Relaxed structures from a DFT study of an O dangling bond (backed by two Al) near the interface of amorphous Al2O3 on monolayer MoS2

They can include metastable forms and reference structures, such as a clean host or a free molecule. Learned potentials proposed many of the starting structures, and made any amorphous part.

A periodic cell (Al60H7Mo16O94S32, charge -1), relaxed in r2SCAN+rVV10:
209
Lattice="12.6898 0 0 0 10.9897 0 0 0 19.6064" pbc="T T T"
S 0.385 7.196 1.54
S 0.366 1.718 1.627
S 3.553 1.706 1.58
S 6.714 1.708 1.568
S 9.889 1.708 1.562
S 1.96 4.441 1.589
S 5.129 4.446 1.573
S 11.491 4.449 1.556
S 8.301 4.453 1.56
S 3.561 7.191 1.561
S 6.717 7.199 1.57
S 9.884 7.206 1.554
S 1.985 9.944 1.575
S 5.138 9.948 1.572
S 8.3 9.947 1.563
S 11.455 9.949 1.566
Mo 1.97 0.787 3.138
Mo 5.134 0.792 3.133
Mo 8.302 0.789 3.118
Mo 11.47 0.784 3.128
Mo 3.548 3.532 3.144
Mo 6.721 3.536 3.129
Mo 9.897 3.549 3.115
Mo 1.967 6.284 3.113
Mo 5.136 6.275 3.129
Mo 8.307 6.282 3.117
Mo 11.484 6.289 3.097
Mo 0.369 9.027 3.099
Mo 3.556 9.018 3.124
Mo 6.725 9.032 3.128
Mo 9.887 9.036 3.124
Mo 0.373 3.553 3.157
S 0.37 1.703 4.698
S 3.549 1.699 4.7
S 6.724 1.705 4.689
S 9.889 1.717 4.667
S 5.139 4.446 4.696
S 1.966 4.469 4.701
S 8.314 4.453 4.683
S 11.47 4.486 4.67
S 0.377 7.202 4.663
S 3.547 7.191 4.686
S 6.724 7.197 4.684
S 9.904 7.201 4.665
S 1.947 9.919 4.655
S 5.133 9.946 4.688
S 11.484 9.941 4.677
S 8.309 9.952 4.689
H 8.412 6.894 6.766
H 3.292 0.314 7.129
H 9.208 1.917 7.07
O 1.985 2.695 7.243
O 11.36 3.548 7.342
O 2.454 10.867 7.352
O 10.6 9.135 7.636
O 4.909 1.916 7.738
O 11.698 6.583 7.706
O 8.57 6.85 7.72
O 12.431 0.628 7.827
O 9.601 1.59 7.882
O 0.805 8.914 7.853
O 6.697 4.502 7.989
O 3.936 4.763 8.022
Al 1.449 1.281 8.055
O 1.125 5.356 8.063
Al 12.059 4.882 8.15
Al 10.273 7.549 8.191
Al 12.038 9.886 8.206
Al 11.41 2.079 8.255
Al 5.294 3.521 8.332
Al 2.289 4.03 8.286
Al 0.805 7.144 8.287
O 2.791 7.566 8.264
Al 2.553 9.358 8.398
O 4.716 9.868 8.37
Al 7.171 6.015 8.597
O 5.671 7.083 8.57
Al 5.38 0.55 8.686
Al 4.001 6.382 8.716
O 7.003 1.034 9.208
O 0.263 2.749 9.297
Al 5.592 8.679 9.351
Al 8.748 1.442 9.46
O 2.302 1.125 9.612
O 11.55 4.877 9.875
O 10.125 7.266 9.906
O 10.75 1.935 9.999
O 2.592 3.752 10.041
O 0.281 7.326 9.997
O 12.049 9.895 9.995
O 5.263 3.352 10.147
O 6.935 9.306 10.249
O 2.222 9.655 10.176
O 9.429 10.961 10.185
O 7.64 6.161 10.306
O 4.913 0.523 10.462
O 3.721 6.137 10.474
Al 1.542 2.404 10.566
O 8.077 2.611 10.661
Al 11.745 3.299 10.682
Al 11.22 0.257 10.826
Al 6.28 1.926 10.83
Al 11.554 6.447 10.756
Al 3.151 0.186 10.877
O 4.69 8.544 10.863
Al 0.628 8.871 10.878
Al 3.979 4.407 11.03
Al 8.255 10.092 11.086
Al 8.944 7.155 11.314
O 0.136 0.902 11.396
Al 3.456 7.536 11.592
Al 5.644 9.954 11.716
O 0.485 3.243 11.842
Al 6.843 5.603 11.768
O 9.173 8.83 11.879
O 7.091 0.17 11.997
O 2.615 1.679 12.091
Al 8.869 3.15 12.099
O 10.572 3.577 12.062
O 10.261 6.278 12.122
O 1.808 7.949 12.115
O 5.323 4.936 12.241
O 12.592 5.723 12.249
O 12.093 8.432 12.307
O 3.921 10.363 12.369
O 10.657 10.816 12.528
O 5.909 2.277 12.598
O 2.883 4.374 12.585
O 7.718 4.331 12.704
O 7.731 6.8 12.73
Al 0.767 1.555 12.884
Al 10.576 9.097 13.024
Al 1.021 4.44 13.073
Al 10.973 4.984 13.102
Al 0.509 7.187 13.12
O 8.851 1.815 13.22
O 6.22 9.036 13.173
O 4.048 7.118 13.281
Al 7.107 1.243 13.603
Al 3.218 2.704 13.566
Al 10.346 1.05 13.718
Al 6.096 3.812 13.663
O 1.433 0.047 13.776
Al 3.169 10.824 13.827
Al 3.419 5.584 13.974
O 12.025 1.561 14.088
O 1.502 2.867 14.125
Al 8.109 5.737 14.097
O 1.6 5.883 14.118
Al 4.934 8.386 14.143
O 12.206 4.369 14.313
O 9.656 4.833 14.314
O 4.345 3.885 14.449
O 9.501 8.629 14.481
O 3.768 1.294 14.62
O 12.146 7.167 14.657
Al 7.509 9.143 14.743
O 6.881 2.617 14.811
O 6.552 5.255 14.801
O 6.98 10.906 14.797
O 3.682 9.495 14.897
O 11.731 9.768 14.934
Al 0.289 10.962 15.092
O 9.798 0.44 15.228
Al 12.624 2.843 15.376
O 6.048 8.242 15.485
Al 0.079 5.656 15.662
O 8.461 6.578 15.721
O 3.675 5.875 15.784
Al 10.123 7.147 15.765
Al 9.934 4.358 16.03
Al 12.565 8.385 15.99
Al 10.066 9.809 16.032
O 10.827 2.831 16.232
Al 4.448 4.337 16.218
O 1.183 9.629 16.176
O 0.537 1.305 16.259
Al 4.11 1.439 16.372
O 11.025 5.693 16.393
O 8.274 9.621 16.424
O 0.703 4.126 16.48
Al 2.912 9.532 16.481
Al 7.098 0.022 16.637
Al 7.044 2.755 16.575
Al 7.107 5.513 16.586
O 0.997 7.005 16.62
Al 9.879 1.407 16.691
O 3.381 3.013 16.787
O 8.357 4.136 16.769
O 10.92 8.351 16.777
O 5.76 1.314 16.868
O 5.926 4.087 17.041
O 8.184 1.446 17.143
Al 2.676 6.619 17.09
O 3.046 0.204 17.182
Al 5.598 8.082 17.178
O 3.671 8.15 17.3
O 10.593 0.006 17.496
Al 2.009 3.826 17.607
Al 1.401 0.795 17.679
O 6.338 6.651 17.674
O 5.979 9.79 17.686
H 11.37 10.854 18.07
O 2.676 5.291 18.185
H 5.451 10.236 18.358
O 1.579 2.367 18.564
O 0.367 10.825 18.66
H 0.634 10.085 19.206
H 1.064 2.372 19.393

A periodic cell (Al60H7Mo16O94S32, charge -1), relaxed in r2SCAN+rVV10:
209
Lattice="12.6898 0 0 0 10.9897 0 0 0 19.6064" pbc="T T T"
S 11.539 4.41 1.548
S 3.614 7.148 1.542
S 0.431 7.153 1.522
S 9.932 7.167 1.546
S 0.41 1.687 1.617
S 3.607 1.674 1.561
S 6.766 1.671 1.561
S 9.937 1.671 1.555
S 2.01 4.402 1.579
S 5.182 4.406 1.564
S 8.352 4.413 1.555
S 6.769 7.159 1.561
S 2.035 9.906 1.552
S 5.194 9.914 1.556
S 8.351 9.91 1.554
S 11.497 9.91 1.551
Mo 11.52 0.744 3.116
Mo 2.023 0.76 3.112
Mo 5.181 0.755 3.122
Mo 8.352 0.751 3.112
Mo 0.423 3.517 3.149
Mo 3.599 3.494 3.134
Mo 6.772 3.498 3.123
Mo 9.948 3.509 3.11
Mo 2.018 6.248 3.097
Mo 5.187 6.236 3.118
Mo 8.358 6.243 3.11
Mo 11.533 6.25 3.087
Mo 0.41 8.985 3.077
Mo 3.617 8.976 3.101
Mo 6.776 8.995 3.117
Mo 9.937 8.997 3.115
S 0.426 7.165 4.647
S 2 9.878 4.601
S 0.422 1.665 4.684
S 3.596 1.664 4.694
S 6.771 1.665 4.683
S 9.942 1.675 4.661
S 2.017 4.436 4.69
S 5.188 4.409 4.687
S 8.364 4.414 4.678
S 11.521 4.448 4.664
S 3.598 7.154 4.669
S 6.773 7.16 4.674
S 9.954 7.162 4.659
S 5.183 9.907 4.674
S 8.358 9.912 4.68
S 11.535 9.901 4.664
H 2.122 10.578 6.513
H 8.379 6.974 6.775
H 9.193 2.031 7.102
O 1.953 2.734 7.233
O 11.334 3.56 7.352
O 2.397 10.864 7.398
O 10.596 9.156 7.632
O 4.92 1.998 7.722
O 11.68 6.592 7.715
O 8.553 6.905 7.724
O 12.42 0.65 7.823
O 9.571 1.615 7.881
O 0.789 8.907 7.859
Al 1.462 1.306 8.047
O 6.699 4.555 7.981
O 3.927 4.799 8.026
O 1.11 5.371 8.071
Al 12.045 4.891 8.157
Al 10.266 7.574 8.196
Al 12.036 9.903 8.208
Al 11.396 2.089 8.264
Al 5.3 3.576 8.332
Al 2.286 4.053 8.286
Al 0.79 7.153 8.303
O 2.776 7.583 8.298
O 4.637 9.879 8.414
Al 2.56 9.374 8.455
Al 7.162 6.064 8.601
O 5.654 7.119 8.584
Al 5.287 0.594 8.654
Al 3.99 6.407 8.735
O 6.948 1.024 9.193
O 0.249 2.767 9.302
Al 8.688 1.43 9.437
Al 5.559 8.708 9.372
O 2.301 1.137 9.604
O 11.532 4.888 9.882
O 10.111 7.282 9.911
O 10.746 1.937 10.007
O 2.583 3.764 10.042
O 0.265 7.338 10.013
O 12.029 9.905 9.996
O 5.261 3.397 10.149
O 2.197 9.678 10.215
O 9.4 10.971 10.174
O 7.626 6.182 10.311
O 6.908 9.315 10.27
O 4.877 0.568 10.456
O 3.707 6.151 10.49
Al 1.529 2.416 10.561
O 8.046 2.604 10.648
Al 11.73 3.309 10.684
Al 11.204 0.273 10.822
Al 6.24 1.936 10.814
Al 11.536 6.457 10.759
Al 3.136 0.211 10.894
O 4.667 8.557 10.889
Al 0.604 8.888 10.893
Al 3.966 4.423 11.036
Al 8.235 10.105 11.09
Al 8.928 7.167 11.317
O 0.13 0.9 11.399
Al 3.435 7.544 11.611
Al 5.634 9.956 11.737
O 0.468 3.248 11.846
Al 6.828 5.613 11.769
O 9.153 8.842 11.882
O 7.069 0.172 12.009
O 2.597 1.692 12.094
Al 8.845 3.149 12.081
O 10.548 3.583 12.061
O 10.245 6.288 12.125
O 1.788 7.958 12.133
O 5.307 4.953 12.255
O 12.575 5.73 12.255
O 12.073 8.446 12.316
O 3.923 10.391 12.384
O 10.637 10.83 12.524
O 5.887 2.289 12.595
O 2.865 4.385 12.59
O 7.704 4.336 12.698
O 7.716 6.808 12.734
Al 0.754 1.562 12.883
Al 10.554 9.11 13.022
Al 1.003 4.447 13.075
Al 10.952 4.989 13.101
Al 0.487 7.196 13.125
O 8.83 1.824 13.216
O 6.206 9.036 13.193
O 4.027 7.125 13.298
Al 7.085 1.253 13.601
Al 3.203 2.713 13.57
Al 10.327 1.064 13.715
Al 6.08 3.822 13.66
O 1.423 0.054 13.786
Al 3.158 10.832 13.841
Al 3.398 5.59 13.984
O 12.011 1.566 14.089
O 1.486 2.875 14.128
Al 8.095 5.745 14.1
O 1.578 5.886 14.13
Al 4.918 8.387 14.16
O 12.187 4.375 14.313
O 9.64 4.844 14.317
O 4.328 3.895 14.453
O 9.49 8.643 14.485
O 3.753 1.306 14.63
O 12.129 7.179 14.663
Al 7.49 9.154 14.75
O 6.862 2.627 14.81
O 6.54 5.264 14.805
O 6.962 10.918 14.803
O 3.661 9.498 14.908
O 11.723 9.779 14.941
Al 0.269 10.983 15.094
O 9.787 0.452 15.227
Al 12.61 2.855 15.376
O 6.032 8.252 15.502
Al 0.069 5.667 15.66
O 8.448 6.592 15.724
O 3.658 5.883 15.795
Al 10.112 7.158 15.766
Al 9.921 4.371 16.032
Al 12.55 8.399 15.993
Al 10.053 9.82 16.031
O 10.814 2.843 16.232
Al 4.438 4.346 16.22
O 1.161 9.653 16.217
O 0.523 1.319 16.261
Al 4.097 1.452 16.38
O 11.013 5.704 16.396
O 8.261 9.635 16.428
O 0.69 4.138 16.48
Al 2.898 9.541 16.493
Al 7.084 0.035 16.641
Al 7.031 2.767 16.575
Al 7.096 5.525 16.59
O 0.985 7.022 16.622
Al 9.864 1.42 16.688
O 3.37 3.026 16.794
O 8.345 4.147 16.771
O 10.907 8.364 16.782
O 5.747 1.326 16.874
O 5.914 4.099 17.046
O 8.171 1.459 17.143
Al 2.66 6.628 17.1
O 3.036 0.214 17.188
Al 5.585 8.092 17.193
O 3.656 8.158 17.314
O 10.582 0.024 17.498
Al 1.992 3.834 17.609
Al 1.385 0.793 17.677
O 6.329 6.661 17.684
O 5.967 9.802 17.696
H 11.358 10.889 18.076
O 2.647 5.302 18.198
H 5.442 10.249 18.369
O 1.559 2.37 18.556
O 0.374 10.854 18.717
H 0.562 9.962 19.01
H 1.065 2.369 19.399

A periodic cell (Al60H7Mo16O94S32, net moment 1 μB), relaxed in r2SCAN+rVV10:
209
Lattice="12.6898 0 0 0 10.9897 0 0 0 19.6064" pbc="T T T"
S 3.562 1.71 1.533
S 6.724 1.707 1.533
S 9.894 1.706 1.535
S 5.137 4.448 1.533
S 8.308 4.453 1.526
S 11.492 4.451 1.523
S 0.387 7.198 1.503
S 3.567 7.189 1.521
S 6.724 7.199 1.535
S 9.887 7.209 1.522
S 1.99 9.943 1.537
S 5.148 9.948 1.533
S 8.308 9.948 1.532
S 11.454 9.95 1.537
S 0.359 1.721 1.599
S 1.961 4.444 1.554
Mo 1.978 0.797 3.09
Mo 5.139 0.791 3.093
Mo 8.307 0.789 3.09
Mo 11.473 0.783 3.104
Mo 3.555 3.534 3.102
Mo 6.726 3.537 3.093
Mo 9.9 3.548 3.085
Mo 0.376 3.557 3.123
Mo 1.972 6.288 3.077
Mo 5.141 6.276 3.092
Mo 8.312 6.282 3.083
Mo 11.487 6.291 3.064
Mo 0.366 9.026 3.064
Mo 3.571 9.016 3.084
Mo 6.731 9.032 3.094
Mo 9.891 9.035 3.096
S 9.891 1.717 4.641
S 8.315 4.453 4.649
S 11.472 4.49 4.635
S 0.38 7.203 4.627
S 3.555 7.191 4.647
S 6.729 7.196 4.649
S 9.906 7.199 4.635
S 1.958 9.923 4.591
S 11.488 9.938 4.649
S 0.381 1.707 4.663
S 3.557 1.7 4.655
S 6.724 1.706 4.654
S 5.142 4.447 4.657
S 1.973 4.473 4.661
S 5.141 9.947 4.65
S 8.311 9.95 4.658
H 2.047 10.6 6.553
H 8.371 6.955 6.762
H 9.183 2.071 7.095
O 2.188 2.665 7.321
O 11.405 3.511 7.325
O 2.354 10.87 7.433
O 10.578 9.137 7.636
O 11.683 6.578 7.69
O 8.549 6.878 7.711
O 12.408 0.617 7.811
O 4.726 2.037 7.773
O 9.535 1.661 7.891
O 0.784 8.888 7.854
O 6.679 4.542 8.01
O 3.908 4.811 8.085
Al 12.041 4.887 8.108
O 1.111 5.336 8.056
Al 1.425 1.281 8.171
Al 11.372 2.042 8.223
Al 10.259 7.547 8.181
Al 12.026 9.867 8.201
Al 0.8 7.137 8.295
O 2.76 7.566 8.308
Al 5.267 3.614 8.391
Al 2.284 4.066 8.412
O 4.574 9.868 8.442
Al 2.548 9.36 8.466
Al 7.158 6.063 8.606
O 5.655 7.13 8.588
Al 5.141 0.587 8.694
Al 3.994 6.426 8.767
O 6.821 1.086 9.066
O 0.457 2.695 9.179
Al 8.554 1.397 9.366
Al 5.566 8.718 9.381
O 2.4 1.098 9.642
O 11.593 4.839 9.846
O 10.125 7.231 9.891
O 10.906 1.922 9.98
O 0.271 7.311 10.002
O 12.031 9.888 9.991
O 9.371 0.041 10.148
O 2.615 3.753 10.122
O 5.254 3.386 10.184
O 2.192 9.645 10.233
O 7.626 6.186 10.312
O 6.923 9.35 10.251
O 4.881 0.543 10.503
O 3.716 6.156 10.518
Al 1.605 2.362 10.614
O 8.019 2.555 10.624
Al 11.761 3.306 10.701
Al 11.553 6.417 10.746
Al 11.251 0.277 10.811
Al 6.201 1.929 10.857
O 4.688 8.551 10.902
Al 0.602 8.856 10.9
Al 3.143 0.145 10.955
Al 3.988 4.441 11.097
Al 8.265 10.107 11.099
Al 8.955 7.154 11.315
O 0.215 0.869 11.385
Al 3.446 7.549 11.639
O 0.494 3.226 11.821
Al 6.848 5.613 11.782
Al 5.657 9.938 11.761
O 9.195 8.838 11.857
O 7.075 0.173 12.004
O 10.549 3.558 12.036
O 2.631 1.669 12.128
Al 8.839 3.12 12.053
O 10.262 6.247 12.101
O 1.788 7.934 12.139
O 12.588 5.7 12.242
O 5.327 4.961 12.277
O 12.079 8.424 12.311
O 3.934 10.345 12.425
O 10.657 10.838 12.494
O 5.878 2.281 12.623
O 2.881 4.378 12.624
O 7.717 4.316 12.678
O 7.753 6.8 12.736
Al 0.781 1.528 12.905
Al 10.585 9.121 13.04
Al 1.014 4.425 13.081
Al 10.954 4.96 13.1
Al 0.486 7.17 13.127
O 8.835 1.808 13.2
O 6.23 9.016 13.203
O 4.032 7.123 13.322
Al 7.096 1.247 13.623
Al 3.226 2.702 13.606
Al 10.335 1.058 13.705
Al 6.097 3.822 13.686
O 1.441 0.032 13.801
Al 3.177 10.817 13.881
Al 3.399 5.59 14.015
O 12.022 1.55 14.073
O 1.494 2.855 14.124
Al 8.119 5.744 14.109
O 1.574 5.871 14.139
Al 4.933 8.382 14.181
O 12.194 4.348 14.3
O 9.65 4.825 14.317
O 4.345 3.89 14.48
O 9.485 8.648 14.476
O 3.766 1.294 14.659
O 12.117 7.152 14.658
O 6.888 2.621 14.821
O 6.566 5.259 14.805
Al 7.508 9.141 14.767
O 6.966 10.906 14.81
O 3.679 9.486 14.942
O 11.73 9.751 14.894
Al 0.277 10.951 15.1
O 9.796 0.435 15.212
Al 12.61 2.834 15.377
O 6.048 8.241 15.517
Al 0.079 5.646 15.659
O 8.471 6.584 15.727
O 3.662 5.874 15.814
Al 10.138 7.136 15.767
Al 9.93 4.354 16.037
Al 12.56 8.376 15.985
Al 10.053 9.804 16.027
O 10.821 2.824 16.219
O 1.16 9.635 16.215
O 0.521 1.298 16.256
Al 4.438 4.337 16.252
Al 4.104 1.438 16.413
O 11.029 5.681 16.399
O 8.27 9.627 16.437
O 0.697 4.118 16.473
Al 2.898 9.527 16.52
Al 7.044 2.758 16.589
Al 7.111 5.517 16.598
O 0.989 7.006 16.616
Al 7.09 0.023 16.654
Al 9.873 1.402 16.68
O 3.373 3.013 16.817
O 8.357 4.138 16.781
O 10.921 8.356 16.77
O 5.758 1.32 16.889
O 8.184 1.445 17.144
O 5.927 4.092 17.05
Al 2.661 6.619 17.117
O 3.029 0.203 17.208
Al 5.593 8.081 17.208
O 3.659 8.145 17.336
O 10.601 0.004 17.475
Al 1.987 3.822 17.618
Al 1.376 0.786 17.683
O 6.341 6.649 17.692
O 5.973 9.792 17.705
H 11.369 10.866 18.064
O 2.646 5.288 18.206
H 5.465 10.231 18.397
O 1.54 2.362 18.559
O 0.353 10.841 18.706
H 0.549 9.959 19.022
H 1.022 2.367 19.387

A periodic cell (Al60H7Mo16O94S32, charge +1), relaxed in r2SCAN+rVV10:
209
Lattice="12.6898 0 0 0 10.9897 0 0 0 19.6064" pbc="T T T"
S 0.431 1.609 1.641
S 3.625 1.6 1.586
S 6.784 1.599 1.59
S 9.957 1.596 1.584
S 2.032 4.335 1.605
S 5.204 4.337 1.587
S 8.372 4.342 1.583
S 11.557 4.338 1.577
S 0.45 7.079 1.556
S 3.633 7.078 1.569
S 6.79 7.089 1.584
S 9.954 7.095 1.574
S 2.051 9.834 1.579
S 5.211 9.843 1.585
S 8.371 9.84 1.58
S 11.524 9.838 1.576
Mo 2.041 0.683 3.138
Mo 8.368 0.679 3.139
Mo 11.541 0.669 3.143
Mo 6.789 3.43 3.147
Mo 9.966 3.436 3.136
Mo 2.041 6.176 3.126
Mo 5.208 6.166 3.139
Mo 8.376 6.173 3.135
Mo 11.549 6.177 3.12
Mo 0.432 8.912 3.104
Mo 3.634 8.905 3.127
Mo 6.794 8.925 3.139
Mo 9.957 8.926 3.137
Mo 5.198 0.684 3.15
Mo 0.443 3.442 3.175
Mo 3.62 3.425 3.154
S 2.023 9.802 4.629
S 0.446 1.591 4.698
S 3.612 1.597 4.708
S 6.787 1.598 4.704
S 9.962 1.599 4.679
S 5.209 4.341 4.705
S 8.38 4.346 4.699
S 2.043 4.36 4.702
S 11.538 4.366 4.677
S 0.448 7.094 4.668
S 3.625 7.083 4.691
S 6.792 7.09 4.694
S 9.969 7.096 4.678
S 5.203 9.834 4.695
S 8.376 9.839 4.699
S 11.553 9.823 4.684
H 1.98 10.618 6.559
H 8.336 7.053 6.779
H 9.111 2.11 7.1
O 1.946 2.762 7.263
O 11.388 3.567 7.322
O 2.336 10.921 7.406
O 10.574 9.181 7.638
O 4.871 2.052 7.708
O 11.668 6.621 7.676
O 8.54 6.944 7.718
O 12.372 0.66 7.785
O 0.779 8.935 7.831
O 9.515 1.685 7.861
O 6.702 4.594 7.973
O 3.933 4.85 8.006
O 1.107 5.398 8.034
Al 1.392 1.346 8.116
Al 12.042 4.938 8.119
Al 11.34 2.084 8.222
Al 10.252 7.584 8.191
Al 12.031 9.918 8.197
Al 5.301 3.633 8.339
Al 2.307 4.117 8.288
Al 0.803 7.188 8.287
O 2.762 7.618 8.286
O 4.583 9.915 8.416
Al 2.559 9.418 8.453
Al 7.155 6.107 8.607
O 5.651 7.168 8.57
Al 5.22 0.63 8.657
Al 3.993 6.458 8.731
O 6.892 1.077 9.127
O 0.293 2.696 9.263
Al 8.626 1.453 9.412
Al 5.546 8.753 9.372
O 2.329 1.163 9.611
O 11.566 4.878 9.844
O 10.116 7.279 9.898
O 10.756 1.956 9.965
O 2.59 3.813 10.028
O 0.254 7.356 9.985
O 12.023 9.937 9.989
O 5.246 3.427 10.141
O 9.364 0.02 10.152
O 2.172 9.709 10.212
O 7.618 6.218 10.312
O 6.897 9.361 10.262
O 4.861 0.611 10.451
O 3.709 6.183 10.479
Al 1.588 2.454 10.573
O 8.017 2.608 10.641
Al 11.726 3.311 10.674
Al 11.541 6.452 10.749
Al 11.158 0.289 10.804
Al 6.206 1.963 10.83
Al 3.134 0.219 10.908
O 4.654 8.588 10.884
Al 0.6 8.888 10.894
Al 3.973 4.469 11.049
Al 8.232 10.122 11.107
Al 8.938 7.185 11.322
O 0.095 0.933 11.38
Al 3.437 7.56 11.618
O 0.473 3.259 11.807
Al 6.83 5.646 11.776
Al 5.632 9.964 11.756
O 9.174 8.863 11.873
O 7.053 0.196 12.005
O 10.54 3.584 12.037
O 2.585 1.711 12.081
Al 8.827 3.164 12.074
O 10.249 6.28 12.1
O 1.783 7.964 12.116
O 5.306 4.985 12.249
O 12.578 5.734 12.23
O 12.072 8.458 12.3
O 3.923 10.416 12.387
O 10.619 10.858 12.503
O 5.859 2.312 12.599
O 2.862 4.398 12.58
O 7.693 4.354 12.69
O 7.731 6.831 12.739
Al 0.753 1.573 12.883
Al 0.997 4.457 13.067
Al 10.94 4.991 13.094
Al 0.482 7.2 13.113
Al 10.575 9.141 13.051
O 8.812 1.841 13.21
O 6.199 9.041 13.198
O 4.019 7.137 13.302
Al 7.068 1.273 13.609
Al 3.205 2.728 13.57
Al 10.312 1.087 13.707
Al 6.073 3.848 13.664
O 1.413 0.062 13.764
Al 3.151 10.838 13.85
Al 3.385 5.606 13.994
O 12.002 1.577 14.071
O 1.477 2.885 14.105
Al 8.089 5.765 14.108
O 1.568 5.896 14.12
Al 4.911 8.392 14.173
O 12.18 4.381 14.293
O 9.63 4.855 14.309
O 4.317 3.917 14.451
O 9.47 8.662 14.487
O 3.738 1.319 14.628
O 12.117 7.183 14.642
O 6.849 2.646 14.811
O 6.531 5.285 14.806
Al 7.483 9.165 14.759
O 6.952 10.931 14.802
O 3.641 9.498 14.909
O 11.714 9.776 14.874
Al 0.248 0.005 15.071
O 9.785 0.461 15.219
Al 12.592 2.866 15.37
O 6.025 8.262 15.511
Al 0.059 5.678 15.649
O 8.441 6.605 15.731
O 3.639 5.89 15.808
Al 10.102 7.172 15.77
Al 9.91 4.387 16.028
Al 12.542 8.406 15.962
Al 10.031 9.832 16.026
O 0.505 1.326 16.245
O 10.803 2.858 16.215
Al 4.433 4.357 16.22
O 1.129 9.68 16.224
Al 4.084 1.466 16.381
O 11.007 5.719 16.388
O 8.249 9.652 16.437
O 0.679 4.148 16.464
Al 2.874 9.548 16.494
Al 7.07 0.051 16.643
Al 7.022 2.785 16.576
Al 7.087 5.544 16.598
O 0.975 7.04 16.604
Al 9.852 1.439 16.676
O 3.359 3.043 16.798
O 8.336 4.163 16.773
O 10.91 8.389 16.765
O 5.734 1.343 16.877
O 8.162 1.474 17.139
O 5.906 4.118 17.051
Al 2.641 6.638 17.11
O 3.023 0.224 17.182
Al 5.572 8.11 17.202
O 3.638 8.171 17.324
O 10.583 0.044 17.484
Al 1.973 3.845 17.601
Al 1.365 0.793 17.662
O 6.323 6.682 17.7
O 5.953 9.823 17.701
H 11.334 10.92 18.089
O 2.599 5.317 18.22
H 5.368 10.301 18.299
O 1.532 2.374 18.549
H 0.479 9.895 18.799
O 0.418 10.851 18.772
H 1.022 2.387 19.375
